Relaxed structures from a DFT study of Sn on Ir's site at the 1/2⟨110⟩ 60° dislocation in Ir (Fm-3m)

They can include metastable forms and reference structures, such as a clean host or a free molecule. Learned potentials proposed many of the starting structures, and made any amorphous part.

The defect in the dipole's cell (Ir629Sn), relaxed in PBEsol with the first 426 atoms held:
630
Lattice="41.2196 0 -0.6772 1.2199 26.5685 0.7014 0 0 8.1259" pbc="T T T"
Ir 24.336 1.26 -0.314
Ir 26.027 3.374 -0.24
Ir 32.51 5.323 -0.163
Ir 27.737 5.492 -0.171
Ir 22.82 5.698 -0.175
Ir 40.429 3.069 -0.131
Ir 37.247 5.254 -0.142
Ir 34.148 7.5 -0.118
Ir 38.822 7.468 -0.115
Ir 29.502 7.641 -0.119
Ir 24.94 7.872 -0.109
Ir 20.484 8.04 -0.073
Ir 35.735 9.694 -0.085
Ir 40.367 9.702 -0.11
Ir 31.114 9.81 -0.072
Ir 26.536 10.019 -0.053
Ir 16.011 7.983 0.024
Ir 21.998 10.23 -0.01
Ir 28.119 12.183 -0.007
Ir 23.564 12.403 0.025
Ir 17.475 10.246 0.074
Ir 19.005 12.484 0.07
Ir 25.146 14.57 0.064
Ir 15.953 14.682 0.139
Ir 20.551 14.695 0.09
Ir 22.118 16.889 0.12
Ir 12.946 10.178 0.213
Ir 14.444 12.432 0.158
Ir 11.351 14.57 0.23
Ir 23.715 19.074 0.159
Ir 11.497 7.925 0.259
Ir 9.859 12.287 0.304
Ir 23.893 25.694 0.313
Ir 8.376 9.992 0.387
Ir 5.27 12.09 0.448
Ir 6.76 14.384 0.36
Ir 2.274 7.549 0.544
Ir 6.922 7.704 0.468
Ir 3.773 9.811 0.503
Ir 2.463 0.949 0.604
Ir 3.997 3.19 0.607
Ir 0.762 5.301 0.563
Ir 5.506 5.436 0.586
Ir 0.671 11.952 0.553
Ir 7.292 1.122 0.678
Ir 8.803 3.365 0.669
Ir 10.305 5.602 0.677
Ir 12.145 1.304 0.775
Ir 17.028 1.386 0.948
Ir 13.699 3.519 0.879
Ir 21.9 1.357 1.022
Ir 18.641 3.585 1.041
Ir 23.597 3.489 1.104
Ir 15.245 5.711 1.092
Ir 34.88 5.274 1.2
Ir 39.614 5.263 1.228
Ir 30.131 5.398 1.186
Ir 25.317 5.599 1.183
Ir 20.22 5.746 1.175
Ir 36.484 7.469 1.239
Ir 41.159 7.496 1.235
Ir 31.819 7.558 1.235
Ir 27.206 7.746 1.238
Ir 18.258 8.008 1.315
Ir 22.705 7.995 1.259
Ir 33.421 9.737 1.276
Ir 38.051 9.682 1.26
Ir 28.818 9.905 1.289
Ir 24.265 10.141 1.319
Ir 19.733 10.259 1.379
Ir 25.842 12.299 1.363
Ir 21.284 12.469 1.398
Ir 22.851 14.649 1.43
Ir 5.482 23.209 1.39
Ir 6.988 25.452 1.382
Ir 13.752 7.978 1.495
Ir 15.216 10.219 1.49
Ir 16.726 12.467 1.462
Ir 13.652 14.636 1.533
Ir 18.251 14.704 1.465
Ir 24.428 16.827 1.468
Ir 15.171 16.891 1.512
Ir 19.802 16.921 1.481
Ir 12.038 19.034 1.535
Ir 16.707 19.131 1.51
Ir 21.382 19.122 1.511
Ir 8.789 21.141 1.481
Ir 13.537 21.285 1.504
Ir 18.272 21.353 1.531
Ir 10.291 23.387 1.456
Ir 15.081 23.522 1.514
Ir 11.82 25.629 1.454
Ir 12.154 12.372 1.579
Ir 9.054 14.484 1.645
Ir 10.546 16.768 1.584
Ir 7.398 18.868 1.626
Ir 23.007 21.306 1.554
Ir 24.653 23.467 1.613
Ir 19.867 23.557 1.579
Ir 16.652 25.742 1.564
Ir 21.483 25.749 1.647
Ir 9.222 7.81 1.74
Ir 10.664 10.097 1.656
Ir 7.565 12.187 1.735
Ir 5.95 16.577 1.71
Ir 6.079 9.893 1.807
Ir 4.466 14.286 1.794
Ir 1.602 3.119 1.934
Ir 3.131 5.362 1.928
Ir 4.603 7.618 1.871
Ir 1.461 9.747 1.895
Ir 2.972 12.011 1.86
Ir 4.875 1.031 1.997
Ir 6.399 3.274 1.99
Ir 7.892 5.521 1.958
Ir 9.719 1.218 2.072
Ir 11.224 3.461 2.081
Ir 14.583 1.353 2.225
Ir 19.468 1.397 2.347
Ir 16.165 3.555 2.34
Ir 12.782 5.647 2.277
Ir 24.336 1.26 2.395
Ir 21.138 3.581 2.435
Ir 26.027 3.374 2.469
Ir 32.51 5.323 2.546
Ir 27.737 5.492 2.538
Ir 17.706 5.741 2.507
Ir 22.82 5.698 2.534
Ir 40.429 3.069 2.577
Ir 37.247 5.254 2.567
Ir 34.148 7.5 2.59
Ir 38.822 7.468 2.594
Ir 29.502 7.641 2.589
Ir 24.94 7.872 2.6
Ir 20.484 8.04 2.636
Ir 35.735 9.694 2.624
Ir 40.367 9.702 2.598
Ir 31.114 9.81 2.636
Ir 16.011 7.983 2.732
Ir 26.536 10.019 2.656
Ir 21.998 10.23 2.698
Ir 28.119 12.183 2.702
Ir 23.564 12.403 2.733
Ir 4.559 25.355 2.693
Ir 17.475 10.246 2.783
Ir 19.005 12.484 2.778
Ir 25.146 14.57 2.772
Ir 15.953 14.682 2.848
Ir 20.551 14.695 2.799
Ir 17.486 16.921 2.847
Ir 22.118 16.889 2.828
Ir 6.395 21.055 2.807
Ir 11.166 21.22 2.848
Ir 7.888 23.301 2.78
Ir 12.688 23.464 2.837
Ir 9.407 25.544 2.772
Ir 12.946 10.178 2.922
Ir 14.444 12.432 2.867
Ir 11.351 14.57 2.938
Ir 12.857 16.839 2.896
Ir 9.711 18.96 2.923
Ir 14.371 19.093 2.871
Ir 19.045 19.142 2.863
Ir 23.715 19.074 2.867
Ir 15.905 21.333 2.87
Ir 20.639 21.343 2.898
Ir 17.475 23.554 2.904
Ir 14.233 25.7 2.857
Ir 11.497 7.925 2.968
Ir 9.859 12.287 3.013
Ir 8.244 16.68 2.993
Ir 22.258 23.529 2.953
Ir 23.893 25.694 3.022
Ir 19.07 25.762 2.969
Ir 8.376 9.992 3.096
Ir 6.76 14.384 3.069
Ir 5.106 18.754 3.079
Ir 6.922 7.704 3.177
Ir 3.773 9.811 3.212
Ir 5.27 12.09 3.156
Ir 2.463 0.949 3.312
Ir 3.997 3.19 3.316
Ir 0.762 5.301 3.272
Ir 5.506 5.436 3.295
Ir 2.274 7.549 3.253
Ir 0.671 11.952 3.262
Ir 7.292 1.122 3.386
Ir 8.803 3.365 3.377
Ir 10.305 5.602 3.386
Ir 12.145 1.304 3.484
Ir 13.699 3.519 3.587
Ir 17.028 1.386 3.657
Ir 21.9 1.357 3.731
Ir 18.641 3.585 3.749
Ir 23.597 3.489 3.813
Ir 15.245 5.711 3.801
Ir 34.88 5.274 3.908
Ir 39.614 5.263 3.937
Ir 30.131 5.398 3.894
Ir 25.317 5.599 3.892
Ir 20.22 5.746 3.883
Ir 36.484 7.469 3.947
Ir 41.159 7.496 3.944
Ir 31.819 7.558 3.943
Ir 27.206 7.746 3.947
Ir 18.258 8.008 4.023
Ir 22.705 7.995 3.968
Ir 33.421 9.737 3.985
Ir 38.051 9.682 3.968
Ir 28.818 9.905 3.998
Ir 24.265 10.141 4.028
Ir 19.733 10.259 4.088
Ir 25.842 12.299 4.071
Ir 21.284 12.469 4.106
Ir 22.851 14.649 4.139
Ir 5.482 23.209 4.098
Ir 6.988 25.452 4.091
Ir 13.752 7.978 4.203
Ir 15.216 10.219 4.199
Ir 16.726 12.467 4.17
Ir 13.652 14.636 4.241
Ir 18.251 14.704 4.174
Ir 24.428 16.827 4.177
Ir 15.171 16.891 4.221
Ir 19.802 16.921 4.19
Ir 12.038 19.034 4.244
Ir 16.707 19.132 4.218
Ir 21.382 19.122 4.219
Ir 8.789 21.141 4.19
Ir 13.537 21.285 4.213
Ir 18.272 21.353 4.239
Ir 10.291 23.387 4.164
Ir 15.081 23.522 4.222
Ir 11.82 25.629 4.163
Ir 12.154 12.372 4.288
Ir 10.546 16.768 4.292
Ir 7.398 18.868 4.335
Ir 23.007 21.306 4.263
Ir 24.653 23.467 4.322
Ir 19.867 23.557 4.287
Ir 16.652 25.742 4.273
Ir 9.222 7.81 4.449
Ir 10.664 10.097 4.365
Ir 7.565 12.187 4.444
Ir 9.054 14.484 4.353
Ir 5.95 16.577 4.419
Ir 21.483 25.749 4.355
Ir 6.079 9.893 4.516
Ir 4.466 14.286 4.503
Ir 1.602 3.119 4.642
Ir 3.131 5.362 4.637
Ir 4.603 7.618 4.579
Ir 1.461 9.747 4.604
Ir 2.972 12.011 4.569
Ir 4.875 1.031 4.705
Ir 6.399 3.274 4.699
Ir 7.892 5.521 4.667
Ir 9.719 1.218 4.78
Ir 11.224 3.461 4.79
Ir 14.583 1.353 4.933
Ir 16.165 3.555 5.048
Ir 12.782 5.647 4.985
Ir 24.336 1.26 5.103
Ir 19.468 1.397 5.056
Ir 21.138 3.581 5.144
Ir 26.027 3.374 5.178
Ir 27.737 5.492 5.246
Ir 17.706 5.741 5.216
Ir 22.82 5.698 5.243
Ir 40.429 3.069 5.286
Ir 32.51 5.323 5.254
Ir 37.247 5.254 5.275
Ir 34.148 7.5 5.299
Ir 38.822 7.468 5.302
Ir 29.502 7.641 5.298
Ir 24.94 7.872 5.308
Ir 20.484 8.04 5.344
Ir 35.735 9.694 5.333
Ir 40.367 9.702 5.307
Ir 31.114 9.81 5.345
Ir 16.011 7.983 5.441
Ir 26.536 10.019 5.365
Ir 21.998 10.23 5.407
Ir 28.119 12.183 5.411
Ir 23.564 12.403 5.442
Ir 4.559 25.355 5.402
Ir 17.475 10.246 5.492
Ir 19.005 12.484 5.487
Ir 25.146 14.57 5.481
Ir 20.551 14.695 5.508
Ir 22.118 16.889 5.537
Ir 6.395 21.055 5.516
Ir 7.888 23.301 5.489
Ir 12.688 23.464 5.546
Ir 9.407 25.544 5.481
Ir 12.946 10.178 5.63
Ir 14.444 12.432 5.576
Ir 11.351 14.57 5.647
Ir 15.953 14.682 5.556
Ir 12.857 16.839 5.605
Ir 17.486 16.921 5.556
Ir 9.711 18.96 5.631
Ir 14.371 19.093 5.58
Ir 19.045 19.142 5.572
Ir 23.715 19.074 5.576
Ir 11.166 21.22 5.557
Ir 15.905 21.333 5.579
Ir 20.639 21.343 5.607
Ir 17.475 23.554 5.613
Ir 14.233 25.7 5.565
Ir 11.497 7.925 5.676
Ir 9.859 12.287 5.722
Ir 8.244 16.68 5.702
Ir 22.258 23.529 5.662
Ir 23.893 25.694 5.73
Ir 19.07 25.762 5.678
Ir 8.376 9.992 5.804
Ir 6.76 14.384 5.778
Ir 5.106 18.754 5.788
Ir 6.922 7.704 5.885
Ir 3.773 9.811 5.921
Ir 5.27 12.09 5.865
Ir 2.463 0.949 6.021
Ir 3.997 3.19 6.024
Ir 0.762 5.301 5.981
Ir 5.506 5.436 6.003
Ir 2.274 7.549 5.961
Ir 0.671 11.952 5.971
Ir 7.292 1.122 6.095
Ir 8.803 3.365 6.086
Ir 10.305 5.602 6.094
Ir 12.145 1.304 6.192
Ir 13.699 3.519 6.296
Ir 17.028 1.386 6.366
Ir 21.9 1.357 6.439
Ir 23.597 3.489 6.521
Ir 18.641 3.585 6.458
Ir 15.245 5.711 6.509
Ir 34.88 5.274 6.617
Ir 39.614 5.263 6.645
Ir 30.131 5.398 6.603
Ir 25.317 5.599 6.6
Ir 20.22 5.746 6.592
Ir 36.484 7.469 6.656
Ir 41.159 7.496 6.652
Ir 31.819 7.558 6.652
Ir 27.206 7.746 6.655
Ir 18.258 8.008 6.732
Ir 22.705 7.995 6.677
Ir 33.421 9.737 6.694
Ir 38.051 9.682 6.677
Ir 28.818 9.905 6.707
Ir 24.265 10.141 6.737
Ir 19.733 10.259 6.796
Ir 25.842 12.299 6.78
Ir 21.284 12.469 6.815
Ir 22.851 14.649 6.848
Ir 5.482 23.209 6.807
Ir 6.988 25.452 6.799
Ir 13.752 7.978 6.912
Ir 15.216 10.219 6.908
Ir 16.726 12.467 6.879
Ir 18.251 14.704 6.882
Ir 24.428 16.827 6.886
Ir 15.171 16.891 6.929
Ir 19.802 16.921 6.899
Ir 16.707 19.132 6.927
Ir 21.382 19.122 6.928
Ir 8.789 21.141 6.899
Ir 13.537 21.285 6.922
Ir 18.272 21.353 6.948
Ir 10.291 23.387 6.873
Ir 15.081 23.522 6.931
Ir 11.82 25.629 6.871
Ir 12.154 12.372 6.997
Ir 13.652 14.636 6.95
Ir 10.546 16.768 7.001
Ir 7.398 18.868 7.043
Ir 12.038 19.034 6.952
Ir 23.007 21.306 6.971
Ir 24.653 23.467 7.03
Ir 19.867 23.557 6.996
Ir 16.652 25.742 6.982
Ir 10.664 10.097 7.074
Ir 9.054 14.484 7.062
Ir 5.95 16.577 7.128
Ir 21.483 25.749 7.064
Ir 9.222 7.81 7.158
Ir 6.079 9.893 7.224
Ir 7.565 12.187 7.153
Ir 4.466 14.286 7.211
Ir 3.131 5.362 7.346
Ir 4.603 7.618 7.288
Ir 1.461 9.747 7.313
Ir 2.972 12.011 7.277
Ir 4.875 1.031 7.414
Ir 1.602 3.119 7.351
Ir 6.399 3.274 7.407
Ir 7.892 5.521 7.376
Ir 9.719 1.218 7.489
Ir 11.224 3.461 7.498
Ir 14.583 1.353 7.642
Ir 12.782 5.647 7.694
Ir 19.468 1.397 7.765
Ir 16.165 3.555 7.757
Ir 21.138 3.581 7.852
Ir 17.706 5.741 7.925
Ir 4.559 25.355 8.11
Ir 6.395 21.055 8.225
Ir 7.888 23.301 8.198
Ir 9.407 25.544 8.19
Ir 12.857 16.839 8.313
Ir 17.486 16.921 8.265
Ir 9.711 18.96 8.34
Ir 14.371 19.093 8.289
Ir 19.045 19.142 8.28
Ir 11.166 21.22 8.266
Ir 15.905 21.333 8.287
Ir 20.639 21.343 8.316
Ir 12.688 23.464 8.254
Ir 17.475 23.554 8.321
Ir 14.233 25.7 8.274
Ir 8.244 16.68 8.411
Ir 22.258 23.529 8.371
Ir 19.07 25.762 8.387
Ir 5.106 18.754 8.497
Ir 34.019 0.867 -0.255
Ir 29.188 1.043 -0.29
Ir 38.85 0.856 -0.184
Ir 35.644 3.055 -0.189
Ir 30.856 3.169 -0.222
Ir 37.292 11.898 -0.065
Ir 38.825 14.129 -0.056
Ir 40.339 16.371 -0.08
Ir 41.807 18.619 -0.067
Ir 32.691 11.982 -0.033
Ir 34.265 14.153 0.001
Ir 29.708 14.353 0.036
Ir 35.824 16.348 0.025
Ir 31.283 16.506 0.078
Ir 26.728 16.741 0.107
Ir 32.87 18.648 0.133
Ir 37.324 18.587 0.083
Ir 28.342 18.903 0.156
Sn 35.243 20.878 0.212
Ir 30.14 21.056 0.212
Ir 25.376 21.24 0.207
Ir 40.268 20.882 0.288
Ir 31.901 23.161 0.287
Ir 27.051 23.382 0.27
Ir 28.727 25.502 0.339
Ir 3.665 16.476 0.443
Ir 36.925 23.046 0.362
Ir 38.509 25.237 0.445
Ir 33.591 25.281 0.367
Ir 2.172 14.209 0.514
Ir 41.798 23.077 0.485
Ir 36.429 0.843 1.129
Ir 31.607 0.944 1.078
Ir 26.764 1.153 1.053
Ir 33.254 3.095 1.146
Ir 28.448 3.267 1.123
Ir 38.035 3.049 1.19
Ir 34.991 11.921 1.307
Ir 39.591 11.912 1.264
Ir 30.399 12.072 1.334
Ir 36.547 14.112 1.33
Ir 41.104 14.158 1.252
Ir 38.08 16.349 1.335
Ir 3.973 20.987 1.339
Ir 2.137 25.284 1.275
Ir 31.983 14.233 1.373
Ir 27.43 14.465 1.405
Ir 33.552 16.389 1.409
Ir 39.554 18.609 1.388
Ir 29.014 16.633 1.45
Ir 35.09 18.537 1.47
Ir 30.625 18.794 1.505
Ir 26.036 19 1.513
Ir 32.502 20.926 1.58
Ir 37.882 20.853 1.615
Ir 27.753 21.153 1.564
Ir 29.46 23.28 1.632
Ir 34.295 23.084 1.694
Ir 31.153 25.391 1.707
Ir 26.306 25.607 1.683
Ir 2.84 18.653 1.847
Ir 39.346 23.052 1.766
Ir 36.03 25.209 1.753
Ir 0.054 0.893 1.908
Ir 1.387 16.407 1.881
Ir 40.924 25.25 1.861
Ir 29.186 1.046 2.418
Ir 1.504 20.937 2.448
Ir 34.022 0.87 2.453
Ir 38.849 0.856 2.527
Ir 35.643 3.055 2.519
Ir 30.856 3.169 2.489
Ir 37.293 11.896 2.644
Ir 40.34 16.373 2.629
Ir 41.809 18.617 2.639
Ir 32.691 11.98 2.675
Ir 34.263 14.147 2.708
Ir 38.824 14.128 2.653
Ir 29.709 14.353 2.744
Ir 35.826 16.327 2.732
Ir 3.054 23.121 2.668
Ir 31.288 16.513 2.787
Ir 26.727 16.739 2.815
Ir 37.309 18.585 2.793
Ir 32.872 18.651 2.844
Ir 28.339 18.901 2.863
Ir 35.166 20.866 2.938
Ir 30.121 21.052 2.934
Ir 25.372 21.24 2.917
Ir 40.292 20.887 3.005
Ir 31.88 23.161 3.002
Ir 27.046 23.383 2.978
Ir 28.727 25.503 3.048
Ir 36.824 22.991 3.052
Ir 38.465 25.207 3.15
Ir 33.587 25.288 3.091
Ir 2.173 14.209 3.222
Ir 3.664 16.476 3.152
Ir 41.805 23.085 3.193
Ir 36.431 0.842 3.836
Ir 31.613 0.932 3.787
Ir 26.763 1.154 3.762
Ir 28.446 3.266 3.832
Ir 38.033 3.048 3.899
Ir 33.251 3.097 3.855
Ir 34.992 11.921 4.015
Ir 39.592 11.912 3.973
Ir 30.4 12.072 4.043
Ir 36.545 14.124 4.041
Ir 41.105 14.156 3.96
Ir 38.086 16.352 4.04
Ir 3.973 20.985 4.05
Ir 2.138 25.285 3.984
Ir 31.984 14.238 4.081
Ir 27.43 14.467 4.113
Ir 33.557 16.393 4.117
Ir 39.555 18.612 4.094
Ir 29.014 16.632 4.158
Ir 35.095 18.553 4.172
Ir 30.62 18.788 4.212
Ir 26.035 18.999 4.222
Ir 32.61 20.938 4.279
Ir 37.82 20.859 4.301
Ir 27.755 21.154 4.273
Ir 29.458 23.283 4.341
Ir 34.346 23.035 4.38
Ir 31.146 25.393 4.416
Ir 26.307 25.607 4.391
Ir 39.346 23.044 4.47
Ir 36.031 25.208 4.465
Ir 0.052 0.891 4.616
Ir 1.387 16.406 4.59
Ir 2.841 18.652 4.554
Ir 40.919 25.247 4.567
Ir 29.187 1.045 5.129
Ir 34.024 0.869 5.163
Ir 38.851 0.857 5.233
Ir 35.643 3.056 5.228
Ir 30.854 3.171 5.194
Ir 1.495 20.939 5.154
Ir 40.341 16.372 5.337
Ir 41.811 18.614 5.346
Ir 37.292 11.899 5.35
Ir 32.691 11.98 5.384
Ir 34.263 14.148 5.419
Ir 38.824 14.13 5.361
Ir 35.828 16.326 5.434
Ir 3.057 23.121 5.375
Ir 29.708 14.352 5.453
Ir 31.287 16.51 5.496
Ir 26.727 16.74 5.524
Ir 37.307 18.59 5.504
Ir 32.867 18.649 5.551
Ir 28.339 18.901 5.573
Ir 35.26 20.846 5.613
Ir 30.124 21.051 5.616
Ir 25.372 21.239 5.622
Ir 40.299 20.883 5.704
Ir 31.889 23.16 5.7
Ir 27.045 23.382 5.687
Ir 36.846 23.002 5.775
Ir 33.584 25.29 5.786
Ir 28.728 25.502 5.757
Ir 2.173 14.209 5.931
Ir 3.665 16.476 5.86
Ir 41.806 23.085 5.903
Ir 38.47 25.213 5.857
Ir 36.429 0.842 6.543
Ir 31.605 0.948 6.497
Ir 26.763 1.153 6.47
Ir 28.447 3.267 6.54
Ir 38.035 3.049 6.608
Ir 33.253 3.095 6.563
Ir 34.991 11.921 6.725
Ir 39.59 11.912 6.682
Ir 36.547 14.112 6.75
Ir 41.104 14.157 6.668
Ir 38.081 16.352 6.749
Ir 2.14 25.285 6.692
Ir 30.399 12.071 6.75
Ir 31.982 14.232 6.791
Ir 27.429 14.465 6.822
Ir 33.551 16.386 6.826
Ir 39.557 18.61 6.798
Ir 3.975 20.986 6.757
Ir 29.013 16.633 6.866
Ir 35.088 18.511 6.851
Ir 30.625 18.796 6.921
Ir 26.036 19 6.93
Ir 32.494 20.918 6.975
Ir 37.869 20.851 6.989
Ir 27.749 21.153 6.983
Ir 29.458 23.28 7.049
Ir 34.312 23.063 7.076
Ir 31.153 25.39 7.123
Ir 26.307 25.606 7.1
Ir 39.352 23.051 7.174
Ir 36.03 25.206 7.173
Ir 0.054 0.893 7.325
Ir 1.386 16.407 7.3
Ir 2.839 18.654 7.264
Ir 40.929 25.249 7.274
Ir 1.497 20.936 7.862
Ir 3.049 23.12 8.083
